Relaxed structures: GaAs/Al0.625Ga0.375As0.1875P0.8125 on GaAs(001)

Each layer is strained to the substrate's lattice, and an alloy is one quasirandom cell.

A superlattice of the two layers (Al17As28Ga31P20), relaxed in r2SCAN:
96
Lattice="7.9917 0 0 0 7.9917 0 0 0 32.9567" pbc="T T T"
Ga 3.993 0 0.688
Ga 4.004 3.996 0.7
Ga 7.983 4 0.708
Ga 0.003 7.988 0.695
As 1.999 3.997 2.11
As 5.992 3.997 2.125
As 2 7.99 2.109
As 5.992 7.991 2.107
Ga 1.999 1.998 3.521
Ga 5.994 1.994 3.526
Ga 1.999 5.993 3.524
Ga 5.992 5.997 3.528
As 0.001 1.996 4.938
As 3.995 1.996 4.939
As 0.001 5.995 4.939
As 3.995 5.995 4.941
Ga 0.001 0 6.354
Ga 3.995 0 6.355
Ga 0 3.995 6.352
Ga 3.996 3.995 6.353
As 1.998 0 7.767
As 5.994 0 7.768
As 1.998 3.995 7.767
As 5.994 3.995 7.767
Ga 1.998 1.997 9.181
Ga 5.994 1.997 9.183
Ga 1.998 5.994 9.181
Ga 5.994 5.993 9.182
As 0.002 1.996 10.597
As 3.995 1.996 10.596
As 0.002 5.994 10.595
As 3.995 5.994 10.596
Ga 3.996 0 12.013
Ga 0.004 3.996 12.008
Ga 3.992 3.995 12.008
Ga 0 7.991 12.013
As 1.998 3.996 13.429
As 5.994 3.996 13.409
As 1.998 7.991 13.427
As 5.994 7.99 13.427
Ga 1.997 1.996 14.842
Ga 5.995 2.007 14.828
Ga 2 5.995 14.846
Ga 5.993 5.983 14.832
As 4.004 2.006 16.253
As 7.985 2.006 16.256
As 4.003 5.987 16.256
As 7.986 5.987 16.257
Al 4.043 0.002 17.65
Al 7.946 0.001 17.653
Al 0.001 3.995 17.682
Al 3.995 3.996 17.679
P 2 4 19.006
P 5.992 3.999 18.992
As 2 7.987 19.008
P 5.992 7.991 19.02
Al 5.99 2.016 20.323
Al 5.993 5.977 20.332
Ga 2.001 2.043 20.368
Al 1.999 5.949 20.38
P 4.009 2.014 21.67
P 7.978 2.014 21.65
P 4.01 5.978 21.672
P 7.977 5.978 21.667
Al 4.039 0.002 22.969
Al 7.949 0.011 22.952
Ga 4.003 3.993 23.014
Ga 7.983 3.983 22.998
As 1.99 0.008 24.314
P 6.003 0.011 24.319
P 1.989 3.988 24.324
P 6.002 3.989 24.325
Al 6.036 5.987 25.622
Ga 1.994 2.04 25.7
Ga 5.997 2.011 25.656
Ga 1.953 5.951 25.668
P 4.011 2.015 27.004
P 7.977 2.013 27.007
As 4.011 5.977 27.007
P 7.974 5.977 27.008
Al 4.038 0.046 28.335
Al 7.95 0.004 28.3
Al 7.979 3.991 28.349
Al 4.007 3.951 28.385
As 1.99 0.007 29.673
P 6.003 0.008 29.68
P 1.989 3.988 29.673
P 6.003 3.987 29.696
Ga 1.988 2.041 31.044
Al 6.004 1.998 31.014
Al 1.998 5.95 31.029
Al 5.994 5.993 31
P 4.002 2.005 32.332
P 4.003 5.987 32.325
P 7.985 5.986 32.327
P 7.985 2.005 32.35
